Relaxed surfaces of HfTe2 (P-3c1)

Miller indices refer to the conventional cell with roughly a = 10.4 Å, c = 14.2 Å. A slab's termination, or an adsorbate's site, needn't be the most stable one. Unless it was free, the lattice is the bulk crystal's, which may come from another functional.

A (0001) slab (14 Hf and 28 Te atoms), relaxed in r2SCAN+rVV10:
42
Lattice="10.5249 0 0 -5.2625 9.1149 0 0 0 25.647" pbc="T T F"
Te 2.262 0.44 7.493
Te 9.013 1.739 7.493
Te 5.262 3.038 7.5
Te 1.502 4.336 7.495
Te -2.258 5.646 7.495
Te 4.512 6.936 7.493
Te 0.756 8.247 7.495
Hf 0 0 9.227
Hf 6.765 1.302 9.248
Hf 3.008 2.605 9.248
Hf -0.761 3.913 9.237
Hf 6.015 5.207 9.248
Hf 2.254 6.499 9.237
Hf -1.493 7.817 9.237
Te 4.511 0.872 10.995
Te 0.736 2.175 10.968
Te 7.514 3.47 10.995
Te 3.763 4.772 10.995
Te 0 6.077 10.995
Te -3.747 7.39 10.968
Te 3.011 8.665 10.968
Te 8.273 0.45 14.679
Te 1.515 1.725 14.679
Te 5.262 3.038 14.652
Te -1.5 4.343 14.652
Te 2.252 5.645 14.652
Te 5.999 6.94 14.679
Te -0.752 8.242 14.652
Hf 0 0 16.42
Hf 3.769 1.298 16.41
Hf 7.516 2.615 16.41
Hf 0.752 3.908 16.399
Hf 4.502 5.202 16.41
Hf -2.255 6.51 16.399
Hf 1.502 7.813 16.399
Te 0 6.077 18.147
Te 6.019 0.868 18.153
Te -0.75 2.179 18.155
Te 3.005 3.469 18.153
Te 6.764 4.778 18.153
Te 3.751 7.376 18.155
Te -3 8.675 18.155
